Relaxed surfaces of NaClSe2Hf4Si4As2Cu2 (I4/mmm)

Miller indices refer to the conventional cell with roughly a = 3.6 Å, c = 44.3 Å. A slab's termination, or an adsorbate's site, needn't be the most stable one. Unless it was free, the lattice is the bulk crystal's, which may come from another functional.

A (001) slab (2 As, 1 Cl, 2 Cu, 4 Hf, 1 Na, 2 Se and 4 Si atoms), relaxed in r2SCAN+rVV10 with the first 9 atoms held:
16
Lattice="3.5877 0 0 0 3.5877 0 0 0 34.1791" pbc="T T F"
Hf 0 0 12.844
As 1.794 1.794 13.834
Cu 1.794 0 15.568
Cu 0 1.794 15.568
As 0 0 17.301
Hf 1.794 1.794 18.292
Si 1.794 0 20.41
Si 0 1.794 20.41
Hf 0 0 22.524
Se 0 0 7.475
Hf 1.794 1.794 8.616
Si 1.794 0 10.724
Si 0 1.794 10.724
Se 1.794 1.794 23.638
Cl 0 0 26.691
Na 1.794 1.794 26.716

A (118) slab (10 As, 5 Cl, 10 Cu, 20 Hf, 5 Na, 10 Se and 20 Si atoms), relaxed in r2SCAN+rVV10 with the first 28 atoms held:
80
Lattice="5.0738 0 0 2.5369 24.43 0 0 0 25.9568" pbc="T T F"
Hf 5.074 13.639 10.939
Hf 5.074 7.63 10.984
Cu 1.268 10.634 10.962
Cu 3.805 10.634 10.962
Se 2.537 1.715 11.072
Si 1.268 5.176 11.258
Si 3.805 5.176 11.258
As 2.537 8.531 11.395
Hf 5.074 2.726 11.534
Na 2.537 22.322 12.115
Cl 5.074 22.322 12.115
Hf 2.537 17.489 12.697
As 5.074 11.684 12.835
Si 3.805 15.039 12.973
Si 6.342 15.039 12.973
Hf 2.537 12.585 13.247
Se 5.074 18.5 13.159
Hf 2.537 6.576 13.292
Cu 1.268 9.581 13.269
Cu 3.805 9.581 13.269
Se 5.074 0.661 13.38
Si 1.268 4.122 13.565
Si 3.805 4.122 13.565
As 5.074 7.477 13.703
Hf 2.537 1.672 13.841
Cl 2.537 21.269 14.423
Na 5.074 21.269 14.423
Hf 5.074 16.435 15.005
Cl 2.537 2 7.144
Na 5.074 0.779 7.216
As 5.074 13.732 8.071
Se 5.074 20.278 8.255
Si 3.824 17.043 8.375
Si 6.324 17.043 8.375
Hf 2.537 19.41 8.455
Cu 1.248 11.706 8.701
Cu 3.826 11.706 8.701
Hf 2.537 14.582 8.691
As 5.074 9.585 8.751
Cl 2.537 23.015 8.793
Se 5.074 2.924 8.937
Hf 2.537 8.7 8.883
Si 1.281 6.21 8.95
Si 3.793 6.21 8.95
Hf 2.537 3.746 9.226
Na 5.074 23.156 9.577
Hf 5.074 18.471 10.43
As 2.537 12.73 10.543
Si 3.786 16.077 10.644
Si 6.362 16.077 10.644
Se 2.537 19.606 10.987
As 2.537 10.624 15.09
Si 3.802 13.947 15.281
Si 6.345 13.947 15.281
Se 2.537 17.48 15.459
Se 5.074 24.008 15.492
Hf 5.074 5.552 15.63
Cu 1.232 8.581 15.62
Cu 3.842 8.581 15.62
Hf 5.074 11.483 15.574
Si 1.284 3.09 15.898
Si 3.789 3.09 15.898
As 2.537 6.468 16.006
Hf 5.074 0.69 16.103
Na 2.537 20.618 17.067
Hf 2.537 15.363 17.196
Hf 2.537 10.452 17.626
Si 3.792 12.934 17.575
Si 6.356 12.934 17.575
Cl 5.074 21.311 17.644
Se 5.074 16.369 17.699
Hf 2.537 4.574 17.849
As 5.074 9.573 17.814
Cu 1.246 7.448 17.853
Cu 3.828 7.448 17.853
Hf 5.074 24.074 18.033
Si 1.259 2.096 18.148
Si 3.815 2.096 18.148
Se 2.537 23.394 18.354
As 5.074 5.422 18.488

A (107) slab (8 As, 4 Cl, 8 Cu, 16 Hf, 4 Na, 8 Se and 16 Si atoms), relaxed in r2SCAN+rVV10 with the first 29 atoms held:
64
Lattice="3.5877 0 0 -1.7939 25.525 0 0 0 29.1278" pbc="T T F"
As 1.794 1.987 12.113
Si 0 23.923 12.146
Si 0 9.477 12.225
Na 1.794 16.7 12.185
As 0 5.888 12.257
Hf 0 21.201 12.668
Cu 0 3.496 12.966
Hf 0 0.242 13.188
Cl 0 15.818 13.747
Se 1.794 19.35 13.683
Si 1.794 23.041 13.708
Si 1.794 8.595 13.787
Se 1.794 12.285 13.812
Hf 1.794 5.868 14.306
Cu 1.794 2.614 14.528
Hf 0 10.435 14.826
As 1.794 0.222 15.237
Si 0 7.712 15.348
Na 1.794 14.935 15.309
Si 0 22.158 15.269
As 0 4.123 15.381
Hf 0 19.436 15.791
Cu 0 1.731 16.09
Hf 1.794 24.003 16.311
Se 1.794 17.585 16.806
Si 1.794 21.276 16.831
Si 1.794 6.83 16.91
Se 1.794 10.52 16.935
Cl 0 14.053 16.871
Cl 0 21.606 7.593
As 1.794 3.969 8.867
Na 1.794 18.962 8.852
Si 1.794 0.101 9.024
Hf 0 22.966 9.6
Cu 0 5.135 9.906
Hf 0 2.077 10.074
Cl 0 17.806 10.327
Si 1.794 24.872 10.513
Si 1.794 10.126 10.631
Se 1.794 13.732 10.625
Se 1.794 21.158 10.616
Hf 1.794 7.596 11.301
Cu 1.794 4.329 11.378
Hf 0 12.203 11.672
Hf 1.794 4.071 17.38
Cu 1.794 0.873 17.652
Hf 0 8.648 17.932
Si 0 5.907 18.369
Si 0 20.416 18.439
As 0 24.021 18.399
As 0 2.385 18.548
Na 1.794 13.808 18.674
Hf 0 17.727 18.938
Cu 0 0.038 19.257
Hf 1.794 22.293 19.321
Si 1.794 4.961 20.031
Si 1.794 19.75 19.995
Se 1.794 8.751 20.128
Se 1.794 16.227 20.111
Hf 1.794 2.248 20.568
Cu 0 24.746 20.738
Hf 0 6.819 20.805
Si 0 4.277 21.564
As 0 0.391 21.776

A (114) slab (10 As, 5 Cl, 10 Cu, 20 Hf, 5 Na, 10 Se and 20 Si atoms), relaxed in r2SCAN+rVV10 with the first 28 atoms held:
80
Lattice="5.0738 0 0 2.5369 22.7946 0 0 0 27.0546" pbc="T T F"
Si 1.268 5.265 11.369
Si 3.805 5.265 11.369
As 2.537 11.958 11.596
Hf 5.074 12.924 11.816
Se 5.074 1.838 11.887
Hf 2.537 2.922 12.135
Cu 1.268 9.986 12.446
Cu 3.805 9.986 12.446
Hf 2.537 17.049 12.758
Se 5.074 18.133 13.006
Hf 5.074 7.048 13.077
As 2.537 8.013 13.297
Si 3.805 14.707 13.524
Si 6.342 14.707 13.524
Cl 2.537 21.101 13.683
Na 5.074 21.101 13.683
Si 1.268 4.7 13.842
Si 3.805 4.7 13.842
As 5.074 11.393 14.069
Hf 2.537 12.359 14.289
Se 2.537 1.273 14.361
Hf 5.074 2.357 14.608
Cu 1.268 9.421 14.92
Cu 3.805 9.421 14.92
Hf 5.074 16.485 15.231
Se 2.537 17.569 15.479
Hf 2.537 6.483 15.55
As 5.074 7.449 15.771
Cu 1.287 10.87 7.736
Cu 3.787 10.87 7.736
As 2.537 8.835 7.795
Se 5.074 18.874 7.796
Cl 5.074 1.076 8.212
Hf 2.537 18.027 8.185
Hf 5.074 8.146 8.332
Na 5.074 22.738 8.43
Si 3.831 15.734 8.595
Si 6.317 15.734 8.595
As 5.074 12.584 8.791
Si 1.263 5.777 8.907
Si 3.81 5.777 8.907
Hf 2.537 13.415 9.374
Se 2.537 2.57 9.532
Hf 5.074 3.421 9.697
Cu 1.256 10.555 10.058
Cu 3.818 10.555 10.058
Hf 5.074 17.56 10.334
Hf 2.537 7.621 10.598
Se 2.537 18.765 10.619
Cl 5.074 21.443 10.768
As 5.074 8.575 10.852
Si 3.786 15.246 11.026
Si 6.361 15.246 11.026
Na 2.537 21.827 11.113
Si 3.799 14.118 16.011
Si 6.349 14.118 16.011
Si 1.251 4.146 16.323
Si 3.823 4.146 16.323
Na 2.537 20.362 16.258
As 2.537 10.768 16.47
Cl 5.074 20.778 16.601
Se 5.074 0.63 16.745
Hf 5.074 11.758 16.781
Hf 2.537 1.835 17.028
Cu 1.261 8.823 17.576
Cu 3.813 8.823 17.576
Hf 2.537 15.965 17.677
Se 5.074 16.833 17.83
Hf 5.074 5.998 17.947
As 2.537 6.871 18.403
Si 3.795 13.617 18.456
Si 6.352 13.617 18.456
Si 1.295 3.674 18.741
Si 3.779 3.674 18.741
Na 5.074 19.455 18.928
Hf 2.537 11.172 18.951
Cl 2.537 18.333 19.145
Hf 5.074 1.382 19.173
As 5.074 10.302 19.181
Se 2.537 0.539 19.572

A (116) slab (10 As, 5 Cl, 10 Cu, 20 Hf, 5 Na, 10 Se and 20 Si atoms), relaxed in r2SCAN+rVV10 with the first 28 atoms held:
80
Lattice="5.0738 0 0 0 23.4898 0 0 0 27.2929" pbc="T T F"
Hf 2.537 5.469 11.564
As 0 6.406 11.885
Si 1.268 3.054 12.077
Si 3.805 3.054 12.077
Se 0 23.081 12.233
Hf 0 15.449 12.3
Hf 2.537 0.643 12.593
Se 2.537 16.501 12.66
Si 1.268 13.038 12.815
Si 3.805 13.038 12.815
As 2.537 9.686 13.008
Hf 0 10.623 13.329
Cu 1.268 7.635 13.646
Cu 3.805 7.635 13.646
Cl 0 19.38 13.646
Na 2.537 19.38 13.646
Hf 0 4.647 13.964
As 2.537 5.584 14.285
Si 1.268 2.232 14.478
Si 3.805 2.232 14.478
Se 2.537 22.259 14.633
Hf 2.537 14.627 14.7
Hf 0 23.311 14.993
Se 0 15.679 15.06
Si 1.268 12.216 15.215
Si 3.805 12.216 15.215
As 0 8.864 15.408
Hf 2.537 9.801 15.729
Se 2.537 17.725 7.541
Hf 0 16.844 7.852
Si 1.295 14.517 8.04
Si 3.779 14.517 8.04
As 2.537 11.22 8.051
Cl 0 22.735 8.491
Hf 0 12.117 8.61
Na 2.537 21.588 8.594
Cu 1.289 9.269 8.875
Cu 3.785 9.269 8.875
As 2.537 7.159 9.116
Hf 0 6.301 9.36
Si 1.259 3.843 9.683
Si 3.815 3.843 9.683
Hf 2.537 16.183 9.938
Se 2.537 0.583 9.971
Hf 0 1.417 10.21
Se 0 17.366 10.341
Si 1.249 13.815 10.397
Si 3.824 13.815 10.397
As 0 10.438 10.627
Cl 2.537 20.022 10.762
Hf 2.537 11.396 10.907
Cu 1.309 8.38 11.209
Cu 3.764 8.38 11.209
Na 0 20.369 11.165
Cu 1.309 6.89 16.084
Cu 3.764 6.89 16.084
Na 0 18.391 16.128
Hf 2.537 3.874 16.386
Cl 2.537 18.738 16.531
As 0 4.833 16.666
Si 1.249 1.455 16.896
Si 3.824 1.455 16.896
Se 0 21.394 16.952
Hf 0 13.853 17.083
Se 2.537 14.687 17.322
Hf 2.537 22.577 17.355
Si 1.259 11.427 17.61
Si 3.815 11.427 17.61
Hf 0 8.969 17.933
As 2.537 8.112 18.177
Cu 1.289 6.001 18.417
Cu 3.785 6.001 18.417
Hf 0 3.154 18.683
Na 2.537 17.172 18.699
Cl 0 16.025 18.802
As 2.537 4.05 19.242
Si 1.295 0.753 19.253
Si 3.779 0.753 19.253
Hf 0 21.916 19.441
Se 2.537 21.036 19.752

A (118) slab (10 As, 5 Cl, 10 Cu, 20 Hf, 5 Na, 10 Se and 20 Si atoms), relaxed in r2SCAN+rVV10 with the first 30 atoms held:
80
Lattice="5.0738 0 0 2.5369 24.43 0 0 0 26.5384" pbc="T T F"
Hf 5.074 12.22 11.543
As 2.537 6.415 11.682
Si 1.268 9.771 11.819
Si 3.805 9.771 11.819
Se 2.537 13.231 12.005
Hf 5.074 1.307 12.138
Cu 1.268 4.312 12.115
Cu 3.805 4.312 12.115
Hf 5.074 7.317 12.093
Se 5.074 19.822 12.226
Si 3.805 23.283 12.412
Si 6.342 23.283 12.412
As 2.537 2.208 12.549
Hf 2.537 20.834 12.688
Na 2.537 16 13.269
Cl 5.074 16 13.269
Hf 2.537 11.166 13.851
As 5.074 5.362 13.989
Si 1.268 8.717 14.127
Si 3.805 8.717 14.127
Se 5.074 12.178 14.313
Hf 2.537 0.253 14.445
Cu 1.268 3.258 14.423
Cu 3.805 3.258 14.423
Hf 2.537 6.263 14.401
Se 2.537 18.768 14.533
Si 3.805 22.229 14.719
Si 6.342 22.229 14.719
As 5.074 1.154 14.857
Hf 5.074 19.78 14.995
As 2.581 4.204 7.483
Se 5.071 22.008 7.667
Si 1.26 0.923 7.81
Si 3.815 0.938 7.816
Hf 5.111 3.373 7.77
Cu 1.569 6.25 7.887
Hf 2.533 22.944 8.193
Na 2.534 18.207 8.371
Cl 5.071 18.271 8.415
As 5.049 7.543 9.118
Se 5.068 13.878 9.209
Cu 3.619 5.454 9.435
Si 1.242 10.753 9.537
Si 3.812 10.753 9.533
Hf 2.531 13.16 9.49
Hf 2.515 2.401 9.826
Hf 2.519 8.324 9.845
Se 2.536 20.854 9.949
Cu 1.032 5.433 9.993
Cl 2.533 16.013 10.113
Si 3.797 24.364 10.107
Si 6.342 24.369 10.104
As 5.042 3.29 10.297
Hf 5.073 21.878 10.359
Na 5.071 16.715 10.565
Na 5.077 15.285 15.974
As 2.569 4.28 16.241
Hf 5.075 10.122 16.179
Si 1.277 7.636 16.431
Si 3.805 7.63 16.434
Cl 2.54 15.987 16.425
Cu 1.505 2.137 16.545
Se 2.538 11.145 16.59
Hf 5.096 5.169 16.713
Hf 2.555 23.676 16.694
Hf 2.543 18.839 17.049
Si 3.832 21.246 17.002
Si 6.336 21.247 17.005
Cu 3.992 2.115 17.104
Se 5.079 18.122 17.33
As 2.562 0.027 17.421
Cl 5.076 13.729 18.124
Na 2.54 13.792 18.168
Hf 2.541 9.056 18.346
Cu 0.968 1.319 18.652
Si 1.277 6.646 18.729
Si 3.795 6.631 18.723
Hf 2.5 4.196 18.768
Se 5.077 9.992 18.872
As 5.03 3.366 19.056

A (114) slab (10 As, 5 Cl, 10 Cu, 20 Hf, 5 Na, 10 Se and 20 Si atoms), relaxed in r2SCAN+rVV10 with the first 26 atoms held:
80
Lattice="5.0738 0 0 2.5369 22.7946 0 0 0 27.3662" pbc="T T F"
As 2.537 10.829 11.596
Hf 5.074 11.794 11.816
Se 5.074 0.709 11.887
Hf 2.537 1.792 12.135
Cu 1.268 8.856 12.446
Cu 3.805 8.856 12.446
Hf 2.537 15.92 12.758
Se 5.074 17.004 13.006
Hf 5.074 5.918 13.077
As 2.537 6.884 13.297
Si 3.805 13.577 13.524
Si 6.342 13.577 13.524
Cl 2.537 19.971 13.683
Na 5.074 19.971 13.683
Si 1.268 3.571 13.842
Si 3.805 3.571 13.842
As 5.074 10.264 14.069
Hf 2.537 11.229 14.289
Se 2.537 0.144 14.361
Hf 5.074 1.228 14.608
Cu 1.268 8.292 14.92
Cu 3.805 8.292 14.92
Hf 5.074 15.355 15.231
Se 2.537 16.439 15.479
Hf 2.537 5.354 15.55
As 5.074 6.319 15.771
Se 5.061 17.767 7.803
As 2.579 7.793 7.93
Cu 1.567 9.879 7.912
Hf 2.524 16.913 8.194
Cl 2.534 22.715 8.231
Hf 5.11 7.027 8.379
Na 5.071 21.589 8.437
Si 3.818 14.62 8.617
Si 6.299 14.621 8.619
As 5.047 11.401 8.85
Si 1.263 4.632 8.903
Si 3.811 4.648 8.906
Hf 2.516 12.308 9.407
Se 2.534 1.43 9.535
Cu 3.618 9.417 9.583
Hf 5.071 2.292 9.697
Cu 6.104 9.521 10.143
Hf 5.065 16.45 10.338
Hf 2.515 6.5 10.586
Se 2.529 17.652 10.626
Cl 5.071 20.297 10.78
As 5.041 7.483 10.868
Si 3.783 14.13 11.038
Si 6.354 14.133 11.04
Na 2.534 20.71 11.109
Si 1.26 4.15 11.354
Si 3.806 4.155 11.35
Si 3.805 12.993 16.016
Si 6.351 12.998 16.012
Si 1.256 3.015 16.326
Si 3.828 3.017 16.328
Na 2.539 19.233 16.257
As 2.569 9.665 16.499
Cl 5.076 19.645 16.587
Se 2.545 22.291 16.74
Hf 5.096 10.648 16.78
Hf 2.545 0.698 17.028
Cu 1.507 7.627 17.223
Hf 2.54 14.855 17.67
Cu 3.993 7.73 17.783
Se 5.076 15.718 17.831
Hf 5.095 4.84 17.96
As 2.564 5.746 18.517
Si 3.8 12.499 18.46
Si 6.347 12.515 18.463
Si 1.312 2.527 18.747
Si 3.793 2.527 18.749
Na 5.077 18.354 18.929
Hf 2.501 10.121 18.987
Cl 2.54 17.228 19.135
Hf 5.087 0.235 19.172
As 5.032 9.355 19.436
Cu 0.969 7.268 19.454
Se 5.086 22.176 19.563
